Relaxed structures from a DFT study of gaseous ZrCp2; name: bis(cyclopentadienyl)zirconium

They can include metastable forms and fragments. An ion may have rearranged or come apart. Learned potentials proposed many of the starting structures.

The neutral form of ZrCp2 (10 C, 10 H and 1 Zr atoms, triplet), relaxed in ωB97X-D3(BJ):
21
pbc="F F F"
Zr 0.08 -0.317 0.44
C 2.488 0.17 0.081
C 2.359 -1.245 0.068
C 1.571 -1.631 -1.05
C 1.185 -0.438 -1.726
C 1.751 0.671 -1.029
H 3.073 0.76 0.786
H 2.803 -1.928 0.796
H 1.335 -2.65 -1.354
H 0.592 -0.387 -2.64
H 1.664 1.72 -1.316
C -1.466 1.547 0.199
C -1.473 1.24 1.589
C -2.03 -0.06 1.731
C -2.391 -0.554 0.448
C -2.031 0.441 -0.504
H -1.12 2.481 -0.245
H -1.147 1.894 2.396
H -2.167 -0.592 2.675
H -2.882 -1.503 0.235
H -2.194 0.382 -1.581

The cation of ZrCp2 (10 C, 10 H and 1 Zr atoms, charge +1, doublet), relaxed in ωB97X-D3(BJ):
21
pbc="F F F"
Zr 0.283 0.191 0.619
C 2.623 0.002 -0.008
C 2.168 -1.337 0.135
C 1.172 -1.573 -0.842
C 1.021 -0.379 -1.609
C 1.922 0.598 -1.102
H 3.413 0.475 0.581
H 2.519 -2.059 0.876
H 0.636 -2.51 -0.996
H 0.355 -0.252 -2.463
H 2.088 1.595 -1.511
C -1.732 0.747 1.819
C -1.946 -0.535 1.219
C -1.951 -0.351 -0.188
C -1.762 1.036 -0.461
C -1.639 1.713 0.774
H -1.719 0.96 2.89
H -2.116 -1.475 1.745
H -2.102 -1.133 -0.933
H -1.732 1.497 -1.449
H -1.501 2.789 0.901

The anion of ZrCp2 (10 C, 10 H and 1 Zr atoms, charge -1, quartet), relaxed in ωB97X-D3(BJ):
21
pbc="F F F"
Zr 0.074 -0.345 0.439
C 2.494 0.173 0.079
C 2.391 -1.248 0.06
C 1.608 -1.627 -1.067
C 1.209 -0.435 -1.74
C 1.756 0.676 -1.032
H 3.043 0.766 0.81
H 2.832 -1.928 0.787
H 1.367 -2.646 -1.368
H 0.601 -0.383 -2.645
H 1.644 1.727 -1.302
C -1.477 1.544 0.193
C -1.481 1.241 1.586
C -2.055 -0.052 1.747
C -2.421 -0.545 0.462
C -2.058 0.44 -0.501
H -1.107 2.464 -0.262
H -1.115 1.886 2.385
H -2.19 -0.575 2.693
H -2.899 -1.503 0.255
H -2.214 0.37 -1.579
